Relaxed structures from a DFT study of Fe on Ga's site next to interstitial H in Ga2O3 (C2/m); on the Ga site with 6 O at a mean 2.00 Å

They can include metastable forms, forms that only their symmetry keeps from distorting, and reference structures, such as a clean host or a free molecule. Many lattices were held, and may come from another functional. Learned potentials proposed many of the starting structures, and made any amorphous part.

A supercell with the defect (1 Fe, 67 Ga, 1 H and 102 O atoms, charge +1, net moment 5 μB), relaxed in HSE06:
171
Lattice="-3.3507 -4.5598 -11.2842 -1.3888 -12.1593 5.641 -10.8679 6.0797 -5.6454" pbc="T T T"
Ga -13.519 1.523 -15.262
O -13.054 -4.562 -13.496
O -13.06 -1.514 -13.493
O -13.039 1.534 -13.491
Ga -10.172 -3.049 -12.953
Ga -10.171 -0.022 -12.953
O -9.186 -4.568 -12.663
O -9.183 -1.532 -12.659
Ga -13.41 -6.077 -12.342
Ga -13.391 -3.04 -12.34
Ga -13.387 0.007 -12.334
O -11.512 -6.086 -11.657
O -11.511 -3.041 -11.654
O -5.387 -4.563 -11.646
O -11.507 0.004 -11.65
O -13.574 -7.602 -10.926
O -7.441 -6.083 -10.928
O -13.564 -4.564 -10.925
O -7.442 -3.044 -10.924
O -13.563 -1.516 -10.925
Ga -11.676 -10.653 -10.261
Ga -11.681 -7.6 -10.282
Ga -11.679 -4.548 -10.26
Ga -5.55 -6.079 -10.235
Ga -5.554 -3.041 -10.235
Ga -11.68 -1.517 -10.236
Ga -11.677 1.517 -10.232
O -9.785 -7.601 -9.867
O -3.635 -6.076 -9.917
O -9.776 -4.554 -9.923
O -9.77 -1.52 -9.915
O -9.761 1.523 -9.917
Ga -8.788 -9.129 -9.657
Ga -8.79 -6.071 -9.658
Ga -8.781 -3.039 -9.627
Ga -8.782 -0.005 -9.623
O -12.021 -12.16 -9.085
O -12.022 -9.113 -9.108
O -5.892 -7.596 -9.07
O -12.024 -6.088 -9.106
O -5.899 -4.563 -9.079
O -12.023 -3.04 -9.083
O -5.901 -1.521 -9.082
O -12.018 0.005 -9.079
O -11.99 3.049 -9.077
O -8.358 -9.133 -7.869
O -8.36 -6.067 -7.87
O -8.323 0.004 -7.851
O -8.334 -12.161 -7.848
O -8.337 -3.041 -7.85
Ga -5.438 -13.675 -7.302
Ga -5.433 -10.638 -7.305
Ga -11.662 -9.197 -7.348
Ga -5.37 -7.595 -7.314
Ga -11.665 -6.004 -7.347
Ga -5.44 -4.557 -7.307
Ga -11.569 -3.02 -7.309
Ga -5.45 -1.518 -7.309
Ga -11.567 0.007 -7.303
Ga -11.56 3.042 -7.293
O -4.45 -12.158 -7.014
O -10.593 -10.64 -7.025
O -4.428 -9.129 -7.015
O -4.425 -6.06 -7.019
O -10.598 -4.56 -7.024
O -4.458 -3.035 -7.016
O -10.578 -1.511 -7.016
O -10.575 1.523 -7.016
O -10.567 4.563 -7.047
O -10.701 -7.6 -6.862
Ga -8.662 -13.687 -6.694
Ga -8.673 -10.655 -6.682
Fe -8.542 -7.6 -6.733
Ga -8.679 -4.546 -6.684
Ga -2.561 -3.038 -6.684
Ga -8.668 -1.515 -6.695
Ga -8.668 1.516 -6.685
O -6.777 -13.677 -6.006
O -6.776 -10.632 -6.012
O -12.919 -9.114 -6
O -6.711 -7.598 -6.007
O -12.922 -6.082 -6
O -6.782 -4.569 -6.015
O -6.784 -1.523 -6.009
O -6.781 1.524 -6.009
H -10.861 -7.6 -5.821
O -8.833 -12.157 -5.283
O -8.819 -9.128 -5.283
O -8.822 -6.071 -5.283
O -2.696 -4.55 -5.274
O -8.839 -3.042 -5.283
O -2.722 -1.52 -5.269
O -8.834 0.002 -5.281
O -8.83 3.044 -5.282
Ga -6.94 -12.163 -4.596
Ga -6.92 -9.132 -4.587
Ga -13.129 -7.597 -4.576
Ga -6.923 -6.072 -4.589
Ga -6.948 -3.04 -4.602
Ga -6.949 0 -4.596
Ga -6.938 3.035 -4.596
O -11.097 -7.598 -4.429
O -5.03 -15.199 -4.264
O -5.029 -12.159 -4.266
O -5.017 -9.125 -4.264
O -5.02 -6.081 -4.268
O -11.155 -4.558 -4.276
O -5.039 -3.048 -4.27
O -11.163 -1.513 -4.272
O -5.04 0.003 -4.273
O -11.157 1.526 -4.269
Ga -4.043 -13.68 -3.976
Ga -4.031 -10.645 -3.979
Ga -10.13 -9.148 -3.965
Ga -4.031 -7.602 -3.981
Ga -10.134 -6.045 -3.965
Ga -4.038 -4.559 -3.98
Ga -10.177 -3.029 -3.982
Ga -4.072 -1.521 -3.976
Ga -10.172 0.005 -3.982
Ga -10.165 3.043 -3.982
O -7.287 -10.642 -3.438
O -7.279 -7.601 -3.448
O -7.289 -4.56 -3.44
O -7.285 -1.524 -3.443
O -7.288 1.52 -3.439
O -3.581 -13.677 -2.199
O -3.567 -10.648 -2.203
O -9.717 -9.11 -2.202
O -3.576 -7.602 -2.206
O -9.719 -6.086 -2.202
O -3.576 -4.557 -2.208
O -9.716 -3.041 -2.21
O -3.581 -1.522 -2.212
O -3.578 1.514 -2.21
Ga -6.831 -10.637 -1.663
Ga -6.818 -7.601 -1.67
Ga -6.82 -4.561 -1.671
Ga -6.825 -1.524 -1.674
O -5.848 -12.16 -1.376
O -5.834 -9.123 -1.381
O -5.833 -6.08 -1.381
O -11.968 -4.556 -1.375
O -5.839 -3.042 -1.359
Ga -3.921 -6.081 -1.055
Ga -3.921 -3.04 -1.055
Ga -3.924 -0.001 -1.053
Ga -3.953 -12.156 -1.043
Ga -3.924 -9.119 -1.049
Ga -10.056 -7.6 -1.031
Ga -10.063 -4.554 -1.048
O -2.036 -9.121 -0.362
O -8.161 -7.599 -0.373
O -2.037 -6.075 -0.362
O -8.163 -4.56 -0.374
O -2.034 -3.036 -0.36
O -4.094 -10.643 0.366
O -4.091 -7.598 0.362
O -10.219 -6.079 0.36
O -4.089 -4.554 0.357
Ga -2.199 -4.557 1.05
Ga -2.204 -10.628 1.053
Ga -2.206 -7.593 1.051
O -6.419 -9.12 1.368
O -6.423 -6.087 1.361
Ga -5.436 -10.64 1.661
Ga -5.429 -7.604 1.659
O -2.514 -12.162 2.208
O -2.544 -9.116 2.208
O -2.548 -6.072 2.208
Ga -2.085 -12.155 3.992
